Relaxed crystal structures

Th2Pb2C (P-3m1), relaxed in r2SCAN:
{"group": "P-3m1", "cell": {"a": 3.755, "c": 10.797}, "sites": [["C", "1a", 0, 0, 0], ["Th", "2d", "1/3", "2/3", 0.1326], ["Pb", "2d", "1/3", "2/3", 0.6089]]}

ThPb (Fm-3m), relaxed in r2SCAN:
{"group": "Fm-3m", "cell": {"a": 6.483}, "sites": [["Th", "4a", 0, 0, 0], ["Pb", "4b", 0.5, 0.5, 0.5]]}

LaThPbSb (R3m), relaxed in r2SCAN:
{"group": "R3m", "cell": {"a": 4.604, "c": 22.605}, "sites": [["Th", "3a", 0, 0, 0], ["Pb", "3a", 0, 0, 0.253], ["La", "3a", 0, 0, 0.501], ["Sb", "3a", 0, 0, 0.7479]]}

LaThPbSb (P4/mmm), relaxed in r2SCAN:
{"group": "P4/mmm", "cell": {"a": 4.592, "c": 6.497}, "sites": [["Th", "1a", 0, 0, 0], ["Sb", "1c", 0.5, 0.5, 0], ["La", "1d", 0.5, 0.5, 0.5], ["Pb", "1b", 0, 0, 0.5]]}

LaThPbSb (P4/nmm), relaxed in r2SCAN:
{"group": "P4/nmm", "origin": 2, "cell": {"a": 4.607, "c": 13.036}, "sites": [["La", "2c", 0.25, 0.25, 0.1237], ["Pb", "2c", 0.25, 0.25, 0.3762], ["Th", "2c", 0.25, 0.25, 0.626], ["Sb", "2c", 0.25, 0.25, 0.8723]]}

LaThPbAs (P4/nmm), relaxed in r2SCAN:
{"group": "P4/nmm", "origin": 2, "cell": {"a": 4.5, "c": 12.622}, "sites": [["La", "2c", 0.25, 0.25, 0.1171], ["Pb", "2c", 0.25, 0.25, 0.3761], ["Th", "2c", 0.25, 0.25, 0.6367], ["As", "2c", 0.25, 0.25, 0.8751]]}

LaThPbSb (Pmm2), relaxed in PBEsol:
{"group": "Pmm2", "cell": {"a": 6.411, "b": 6.412, "c": 12.835}, "sites": [["La", "1a", 0, 0, 0], ["La", "1d", 0.5, 0.5, 0.0002], ["Sb", "1b", 0, 0.5, 0.9967], ["Sb", "1c", 0.5, 0, 0.9999], ["Sb", "1a", 0, 0, 0.2474], ["Sb", "1d", 0.5, 0.5, 0.2503], ["La", "1b", 0, 0.5, 0.2463], ["Th", "1c", 0.5, 0, 0.2472], ["La", "1a", 0, 0, 0.4965], ["Th", "1d", 0.5, 0.5, 0.4976], ["Pb", "1b", 0, 0.5, 0.5001], ["Pb", "1c", 0.5, 0, 0.4971], ["Pb", "1a", 0, 0, 0.7493], ["Pb", "1d", 0.5, 0.5, 0.7476], ["Th", "1b", 0, 0.5, 0.7509], ["Th", "1c", 0.5, 0, 0.7504]]}

LaThPbSb (Cmm2), relaxed in PBEsol:
{"group": "Cmm2", "cell": {"a": 6.415, "b": 19.257, "c": 12.831}, "sites": [["La", "2a", 0, 0, 0], ["La", "4e", 0, 0.3332, 0.0002], ["Sb", "2b", 0, 0.5, 1], ["Sb", "4e", 0, 0.1668, 0.9968], ["Sb", "2a", 0, 0, 0.2475], ["Sb", "4e", 0, 0.3357, 0.2504], ["Th", "2b", 0, 0.5, 0.2476], ["La", "4e", 0, 0.1674, 0.247], ["La", "2a", 0, 0, 0.4966], ["Th", "4e", 0, 0.3338, 0.4973], ["Pb", "2b", 0, 0.5, 0.4977], ["Pb", "4e", 0, 0.1682, 0.4998], ["Pb", "2a", 0, 0, 0.7492], ["Pb", "4e", 0, 0.3336, 0.7478], ["Th", "2b", 0, 0.5, 0.7504], ["Th", "4e", 0, 0.1666, 0.7504]]}

LaThPbSb (Pmm2), relaxed in PBEsol:
{"group": "Pmm2", "cell": {"a": 4.535, "b": 13.629, "c": 12.83}, "sites": [["La", "1a", 0, 0, 0], ["La", "2g", 0, 0.3329, 0.0003], ["Sb", "1d", 0.5, 0.5, 1.0006], ["Sb", "2h", 0.5, 0.1672, 0.9964], ["Sb", "1a", 0, 0, 0.2472], ["Sb", "2g", 0, 0.3377, 0.2506], ["Th", "1d", 0.5, 0.5, 0.2479], ["La", "2h", 0.5, 0.1666, 0.2468], ["La", "1a", 0, 0, 0.4956], ["Th", "2g", 0, 0.3339, 0.4981], ["Pb", "1d", 0.5, 0.5, 0.4985], ["Pb", "2h", 0.5, 0.1702, 0.4997], ["Pb", "1a", 0, 0, 0.7486], ["Pb", "2g", 0, 0.3342, 0.7483], ["Th", "1d", 0.5, 0.5, 0.7515], ["Th", "2h", 0.5, 0.1665, 0.7499]]}

LaThPbSb (Pmm2), relaxed in r2SCAN:
{"group": "Pmm2", "cell": {"a": 4.603, "b": 13.831, "c": 13.025}, "sites": [["La", "1a", 0, 0, 0], ["La", "2g", 0, 0.3327, -0.0004], ["Sb", "1d", 0.5, 0.5, 0.0015], ["Sb", "2h", 0.5, 0.1674, 0.9968], ["Sb", "1a", 0, 0, 0.2475], ["Sb", "2g", 0, 0.3385, 0.2511], ["Th", "1d", 0.5, 0.5, 0.2491], ["La", "2h", 0.5, 0.1661, 0.2484], ["La", "1a", 0, 0, 0.4969], ["Th", "2g", 0, 0.3334, 0.4995], ["Pb", "1d", 0.5, 0.5, 0.4984], ["Pb", "2h", 0.5, 0.1711, 0.5003], ["Pb", "1a", 0, 0, 0.7495], ["Pb", "2g", 0, 0.3344, 0.7486], ["Th", "1d", 0.5, 0.5, 0.7511], ["Th", "2h", 0.5, 0.1662, 0.7495]]}
